Relaxed surfaces of Ta4Nb2Fe7 (R-3m)

Miller indices refer to the conventional cell with roughly a = 4.9 Å, c = 26.9 Å. A slab's termination, or an adsorbate's site, needn't be the most stable one. Unless it was free, the lattice is the bulk crystal's, which may come from another functional.

A (0001) slab (14 Fe, 4 Nb and 8 Ta atoms, net moment 0.2 μB), relaxed in r2SCAN with the first 13 atoms held:
26
Lattice="4.9012 0 0 -2.4506 4.2445 0 0 0 31.2181" pbc="T T F"
Fe -1.224 2.123 6.318
Fe 1.224 2.123 6.318
Fe 0 4.243 6.318
Ta 0 0 7.294
Ta 2.451 1.415 8.669
Ta 0 2.83 8.723
Ta 0 0 9.956
Fe -1.222 2.124 11.12
Fe 1.222 2.124 11.12
Fe 0 4.241 11.12
Nb 0 0 12.745
Fe 2.451 1.415 13.146
Nb 0 2.83 13.547
Fe 1.222 0.706 15.17
Fe 3.679 0.706 15.17
Fe 2.451 2.833 15.17
Ta 0 2.83 16.343
Ta 0 0 17.585
Ta 2.451 1.415 17.692
Ta 0 2.83 18.935
Fe 1.222 0.706 20.098
Fe 3.679 0.706 20.098
Fe 2.451 2.833 20.098
Nb 0 2.83 21.637
Fe 0 0 22.216
Nb 2.451 1.415 22.363

A (0001) slab with CO2H added as an adsorbate (1 C, 42 Fe, 1 H, 12 Nb, 2 O and 24 Ta atoms, net moment 0.6 μB), relaxed in r2SCAN with the first 39 atoms held:
82
Lattice="0 8.4891 0 -7.3517 4.2445 0 0 0 31.2181" pbc="T T F"
Fe -3.677 2.123 6.318
Fe -1.224 2.123 6.318
Fe -4.901 4.243 6.318
Fe 0 4.243 6.318
Fe -6.127 6.367 6.318
Fe -3.675 6.367 6.318
Fe -1.226 6.367 6.318
Fe -2.451 8.488 6.318
Fe -6.125 10.612 6.318
Ta 0 0 7.294
Ta -2.451 4.245 7.294
Ta -4.901 8.489 7.294
Ta -2.451 1.415 8.669
Ta -4.901 2.83 8.723
Ta 0 2.83 8.723
Ta -4.901 5.659 8.669
Ta 0 5.659 8.669
Ta -2.451 7.074 8.723
Ta 0 0 9.956
Ta -2.451 4.245 9.956
Ta -4.901 8.489 9.956
Fe -3.679 2.124 11.12
Fe -1.222 2.124 11.12
Fe -4.901 4.241 11.12
Fe 0 4.241 11.12
Fe -6.13 6.369 11.12
Fe -3.673 6.369 11.12
Fe -1.228 6.369 11.12
Fe -2.451 8.485 11.12
Fe -6.123 10.613 11.12
Nb 0 0 12.745
Nb -2.451 4.245 12.745
Nb -4.901 8.489 12.745
Fe -2.451 1.415 13.146
Fe -4.901 5.659 13.146
Fe 0 5.659 13.146
Nb -4.901 2.83 13.547
Nb 0 2.83 13.547
Nb -2.451 7.074 13.547
Fe -2.45 2.832 15.167
Fe -6.13 4.947 15.168
Fe -3.673 4.95 15.17
Fe -1.229 4.95 15.169
Fe -4.901 7.078 15.169
Fe -0.001 7.076 15.171
Fe -6.123 9.193 15.17
Fe -3.68 9.193 15.169
Fe -1.221 9.192 15.166
Ta -7.35 7.071 16.335
Ta -2.453 7.073 16.342
Ta -4.903 11.316 16.339
Ta -2.451 4.241 17.581
Ta -4.904 8.487 17.587
Ta 0.001 8.487 17.582
Ta -4.903 5.657 17.685
Ta -0.004 5.657 17.689
Ta -2.449 9.901 17.677
Ta -4.91 2.834 18.922
Ta -7.349 7.072 18.931
Ta -2.45 7.065 18.932
Fe -2.451 2.822 20.087
Fe -3.668 4.945 20.086
Fe -1.219 4.941 20.11
Fe -6.13 4.96 20.115
Fe -4.902 7.069 20.109
Fe -0.004 7.075 20.097
Fe -6.13 9.194 20.105
Fe -3.69 9.188 20.072
Fe -1.23 9.191 20.093
Nb -4.927 2.86 21.615
Nb -2.442 7.045 21.647
Nb -0.013 2.817 21.697
Fe -2.472 4.265 22.216
Fe -0.053 8.399 22.222
Fe -4.734 8.561 22.233
Nb -2.535 9.89 22.332
Nb -4.846 5.657 22.412
Nb -7.263 9.818 22.449
C -6.113 8.038 23.453
O -6.316 6.71 23.629
O -6.688 8.832 24.491
H -0.042 4.067 24.911

A (0001) slab with CO2H added as an adsorbate (1 C, 42 Fe, 1 H, 12 Nb, 2 O and 24 Ta atoms, net moment 1.1 μB), relaxed in r2SCAN with the first 39 atoms held:
82
Lattice="0 8.4891 0 -7.3517 4.2445 0 0 0 31.2181" pbc="T T F"
Fe -3.677 2.123 6.318
Fe -1.224 2.123 6.318
Fe -4.901 4.243 6.318
Fe 0 4.243 6.318
Fe -6.127 6.367 6.318
Fe -3.675 6.367 6.318
Fe -1.226 6.367 6.318
Fe -2.451 8.488 6.318
Fe -6.125 10.612 6.318
Ta 0 0 7.294
Ta -2.451 4.245 7.294
Ta -4.901 8.489 7.294
Ta -2.451 1.415 8.669
Ta -4.901 2.83 8.723
Ta 0 2.83 8.723
Ta -4.901 5.659 8.669
Ta 0 5.659 8.669
Ta -2.451 7.074 8.723
Ta 0 0 9.956
Ta -2.451 4.245 9.956
Ta -4.901 8.489 9.956
Fe -3.679 2.124 11.12
Fe -1.222 2.124 11.12
Fe -4.901 4.241 11.12
Fe 0 4.241 11.12
Fe -6.13 6.369 11.12
Fe -3.673 6.369 11.12
Fe -1.228 6.369 11.12
Fe -2.451 8.485 11.12
Fe -6.123 10.613 11.12
Nb 0 0 12.745
Nb -2.451 4.245 12.745
Nb -4.901 8.489 12.745
Fe -2.451 1.415 13.146
Fe -4.901 5.659 13.146
Fe 0 5.659 13.146
Nb -4.901 2.83 13.547
Nb 0 2.83 13.547
Nb -2.451 7.074 13.547
Fe -1.22 0.705 15.17
Fe -2.448 2.833 15.167
Fe -6.13 4.95 15.171
Fe -1.226 4.949 15.171
Fe -3.67 4.951 15.169
Fe -4.9 7.077 15.171
Fe -6.122 9.192 15.168
Fe -3.677 9.195 15.168
Fe -7.351 11.323 15.17
Ta -4.898 2.832 16.334
Ta -7.349 7.071 16.346
Ta -2.449 7.075 16.342
Ta -7.346 4.245 17.588
Ta -2.45 4.245 17.581
Ta -4.898 8.491 17.579
Ta -2.448 1.417 17.685
Ta -4.898 5.656 17.692
Ta -7.344 9.904 17.68
Ta -4.904 2.837 18.94
Ta -7.348 7.074 18.929
Ta -2.453 7.073 18.921
Fe -2.448 2.833 20.085
Fe -3.673 4.95 20.1
Fe -6.119 4.953 20.144
Fe -1.228 4.951 20.074
Fe -4.897 7.085 20.088
Fe -6.122 9.204 20.1
Fe -3.678 9.213 20.085
Fe -1.21 9.187 20.107
Fe -7.351 11.318 20.099
Nb -7.315 7.073 21.605
Nb -2.464 7.065 21.594
Nb -4.916 2.9 21.719
Fe -2.418 4.273 22.214
Fe -4.893 8.444 22.202
Fe -0.137 8.555 22.303
Nb -2.45 9.894 22.309
Nb -0.041 5.669 22.369
Nb -4.864 5.68 22.5
O -6.349 11.417 23.419
C -5.254 3.724 23.881
O -5.644 4.98 24.205
H -4.714 3.202 24.671

A (0001) slab with CO2H added as an adsorbate (1 C, 42 Fe, 1 H, 12 Nb, 2 O and 24 Ta atoms, net moment 1.5 μB), relaxed in r2SCAN with the first 39 atoms held:
82
Lattice="0 8.4891 0 -7.3517 4.2445 0 0 0 31.2181" pbc="T T F"
Fe -3.677 2.123 6.318
Fe -1.224 2.123 6.318
Fe -4.901 4.243 6.318
Fe 0 4.243 6.318
Fe -6.127 6.367 6.318
Fe -3.675 6.367 6.318
Fe -1.226 6.367 6.318
Fe -2.451 8.488 6.318
Fe -6.125 10.612 6.318
Ta 0 0 7.294
Ta -2.451 4.245 7.294
Ta -4.901 8.489 7.294
Ta -2.451 1.415 8.669
Ta -4.901 2.83 8.723
Ta 0 2.83 8.723
Ta -4.901 5.659 8.669
Ta 0 5.659 8.669
Ta -2.451 7.074 8.723
Ta 0 0 9.956
Ta -2.451 4.245 9.956
Ta -4.901 8.489 9.956
Fe -3.679 2.124 11.12
Fe -1.222 2.124 11.12
Fe -4.901 4.241 11.12
Fe 0 4.241 11.12
Fe -6.13 6.369 11.12
Fe -3.673 6.369 11.12
Fe -1.228 6.369 11.12
Fe -2.451 8.485 11.12
Fe -6.123 10.613 11.12
Nb 0 0 12.745
Nb -2.451 4.245 12.745
Nb -4.901 8.489 12.745
Fe -2.451 1.415 13.146
Fe -4.901 5.659 13.146
Fe 0 5.659 13.146
Nb -4.901 2.83 13.547
Nb 0 2.83 13.547
Nb -2.451 7.074 13.547
Fe -2.455 2.833 15.166
Fe -6.131 4.947 15.17
Fe -3.675 4.951 15.171
Fe -1.23 4.953 15.167
Fe -4.899 7.079 15.168
Fe 0 7.078 15.17
Fe -6.121 9.197 15.168
Fe -3.679 9.196 15.172
Fe -1.223 9.193 15.171
Ta -0.003 2.834 16.32
Ta -2.45 7.075 16.343
Ta -4.903 11.317 16.347
Ta -0.002 0 17.587
Ta -2.451 4.247 17.574
Ta -4.901 8.492 17.581
Ta -2.451 1.418 17.69
Ta -4.907 5.661 17.68
Ta -7.349 9.905 17.686
Ta -7.349 7.073 18.908
Ta -2.444 7.075 18.928
Ta -4.903 11.319 18.94
Fe -1.226 0.724 20.112
Fe -2.452 2.83 20.092
Fe -3.66 4.94 20.06
Fe -1.214 4.943 20.078
Fe -6.12 4.952 20.126
Fe -4.901 7.072 20.101
Fe -0.001 7.086 20.116
Fe -6.126 9.197 20.107
Fe -3.692 9.188 20.105
Nb -7.318 7.097 21.647
Nb -2.438 7.076 21.607
Nb -4.937 11.301 21.656
Fe -2.483 4.231 22.2
Fe -4.858 8.526 22.284
Fe -7.312 12.675 22.286
Nb -4.694 5.601 22.384
Nb -0.092 5.656 22.383
Nb -2.46 9.866 22.395
O -0.598 1.682 23.471
O -5.883 6.924 23.525
C -7.239 7.124 23.778
H -0.115 3.278 24.764

A (0001) slab (42 Fe, 12 Nb and 24 Ta atoms, net moment 0.6 μB), relaxed in r2SCAN with the first 39 atoms held:
78
Lattice="0 8.4891 0 -7.3517 4.2445 0 0 0 31.2181" pbc="T T F"
Fe -3.677 2.123 6.318
Fe -1.224 2.123 6.318
Fe -4.901 4.243 6.318
Fe 0 4.243 6.318
Fe -6.127 6.367 6.318
Fe -3.675 6.367 6.318
Fe -1.226 6.367 6.318
Fe -2.451 8.488 6.318
Fe -6.125 10.612 6.318
Ta 0 0 7.294
Ta -2.451 4.245 7.294
Ta -4.901 8.489 7.294
Ta -2.451 1.415 8.669
Ta -4.901 2.83 8.723
Ta 0 2.83 8.723
Ta -4.901 5.659 8.669
Ta 0 5.659 8.669
Ta -2.451 7.074 8.723
Ta 0 0 9.956
Ta -2.451 4.245 9.956
Ta -4.901 8.489 9.956
Fe -3.679 2.124 11.12
Fe -1.222 2.124 11.12
Fe -4.901 4.241 11.12
Fe 0 4.241 11.12
Fe -6.13 6.369 11.12
Fe -3.673 6.369 11.12
Fe -1.228 6.369 11.12
Fe -2.451 8.485 11.12
Fe -6.123 10.613 11.12
Nb 0 0 12.745
Nb -2.451 4.245 12.745
Nb -4.901 8.489 12.745
Fe -2.451 1.415 13.146
Fe -4.901 5.659 13.146
Fe 0 5.659 13.146
Nb -4.901 2.83 13.547
Nb 0 2.83 13.547
Nb -2.451 7.074 13.547
Fe -1.222 0.706 15.169
Fe -2.451 2.833 15.17
Fe -1.229 4.95 15.17
Fe -6.13 4.95 15.169
Fe -3.673 4.95 15.169
Fe -4.901 7.078 15.17
Fe 0 7.078 15.17
Fe -6.123 9.194 15.169
Fe -3.679 9.195 15.17
Ta -4.902 2.83 16.342
Ta 0 2.83 16.342
Ta -2.451 7.074 16.342
Ta 0 0 17.583
Ta -2.451 4.245 17.583
Ta -4.901 8.489 17.583
Ta -2.451 1.415 17.689
Ta -4.901 5.659 17.689
Ta 0 5.659 17.689
Ta -4.903 2.831 18.932
Ta -0.001 2.83 18.932
Ta -2.452 7.075 18.932
Fe -1.221 0.705 20.098
Fe -2.452 2.833 20.094
Fe -3.672 4.95 20.097
Fe -6.13 4.952 20.094
Fe -1.229 4.952 20.094
Fe -4.903 7.077 20.094
Fe -0.002 7.077 20.094
Fe -6.122 9.194 20.098
Fe -3.68 9.197 20.094
Nb -4.905 2.833 21.63
Nb -0.004 2.832 21.63
Nb -2.456 7.076 21.63
Fe -2.457 4.248 22.231
Fe -4.908 8.496 22.231
Fe -0.009 8.491 22.231
Nb -2.433 1.404 22.362
Nb -4.884 5.648 22.362
Nb -7.333 9.892 22.362
